Relaxed surfaces of Sn2TiO4 (P42/mbc)

Miller indices refer to the conventional cell with roughly a = 8.6 Å, c = 5.9 Å. A slab's termination, or an adsorbate's site, needn't be the most stable one. Unless it was free, the lattice is the bulk crystal's, which may come from another functional.

A (110) slab (32 O, 16 Sn and 8 Ti atoms), relaxed in r2SCAN:
56
Lattice="5.9221 0 0 0 12.0686 0 0 0 26.5831" pbc="T T F"
Sn 2.961 7.695 7.866
Sn 0 10.408 7.866
O 1.481 9.051 8.366
O 4.442 9.051 8.366
O 2.961 2.843 8.985
O 0 3.191 8.985
Sn 2.961 0.107 9.104
Sn 0 5.927 9.104
Ti 1.481 3.017 10.078
Ti 4.442 3.017 10.078
O 2.961 7.729 10.096
O 0 10.374 10.096
O 1.495 1.03 10.227
O 4.427 1.03 10.227
O 1.466 5.005 10.227
O 4.456 5.005 10.227
O 0 7.756 10.433
Ti 1.481 9.051 10.392
Ti 4.442 9.051 10.392
O 2.961 10.347 10.433
Sn 0 0.344 11.486
Sn 2.961 5.691 11.486
O 0 2.757 11.573
O 2.961 3.277 11.573
O 1.481 9.051 12.302
O 4.442 9.051 12.302
Sn 2.961 1.921 13.216
Sn 0 4.113 13.216
Sn 0 7.956 13.367
Sn 2.961 10.147 13.367
O 1.481 3.017 14.281
O 4.442 3.017 14.281
O 2.961 8.791 15.01
O 0 9.311 15.01
Sn 2.961 6.378 15.097
Sn 0 11.725 15.097
O 2.961 1.722 16.15
O 0 4.312 16.15
Ti 1.481 3.017 16.191
Ti 4.442 3.017 16.191
O 1.466 7.064 16.356
O 4.456 7.064 16.356
O 1.495 11.039 16.356
O 4.427 11.039 16.356
O 0 1.695 16.487
O 2.961 4.34 16.487
Ti 1.481 9.051 16.505
Ti 4.442 9.051 16.505
Sn 0 6.141 17.479
Sn 2.961 11.962 17.479
O 0 8.878 17.598
O 2.961 9.225 17.598
O 1.481 3.017 18.217
O 4.442 3.017 18.217
Sn 0 1.661 18.717
Sn 2.961 4.373 18.717

A (100) slab (32 O, 16 Sn and 8 Ti atoms), relaxed in r2SCAN:
56
Lattice="5.9221 0 0 0 8.5338 0 0 0 33.2471" pbc="T T F"
Sn 2.961 3.795 7.545
O 1.483 3.022 8.76
O 4.439 3.022 8.76
Sn 0 1.657 9.2
O 2.961 5.096 9.285
O 0 5.296 9.638
Ti 1.484 4.358 10.274
Ti 4.438 4.358 10.274
O 0 3.042 10.971
O 2.961 3.382 11.287
Sn 0 7.081 11.475
Sn 2.961 1.248 11.563
O 1.48 5.608 11.748
O 4.442 5.608 11.748
O 1.491 1.296 13.052
O 4.431 1.296 13.052
Sn 0 2.761 13.189
Sn 2.961 5.453 13.216
O 2.961 7.616 13.504
O 0 7.463 13.662
Ti 1.481 8.462 14.482
Ti 4.441 8.462 14.482
O 0 0.975 15.304
O 2.961 0.77 15.505
Sn 0 5.588 15.768
Sn 2.961 2.929 15.89
O 1.475 7.073 15.882
O 4.448 7.073 15.882
O 1.475 2.806 17.365
O 4.448 2.806 17.365
Sn 2.961 7.196 17.357
Sn 0 1.321 17.479
O 2.961 5.037 17.742
O 0 5.242 17.943
Ti 1.481 4.195 18.765
Ti 4.441 4.195 18.765
O 0 3.196 19.585
O 2.961 3.349 19.743
Sn 2.961 1.186 20.031
Sn 0 7.028 20.058
O 1.491 5.563 20.195
O 4.431 5.563 20.195
O 1.48 1.341 21.499
O 4.442 1.341 21.499
Sn 2.961 5.515 21.684
Sn 0 2.814 21.772
O 2.961 7.649 21.96
O 0 7.309 22.276
Ti 1.484 0.091 22.973
Ti 4.438 0.091 22.973
O 0 1.029 23.609
O 2.961 0.829 23.962
Sn 0 5.924 24.047
O 1.483 7.289 24.487
O 4.439 7.289 24.487
Sn 2.961 8.062 25.702
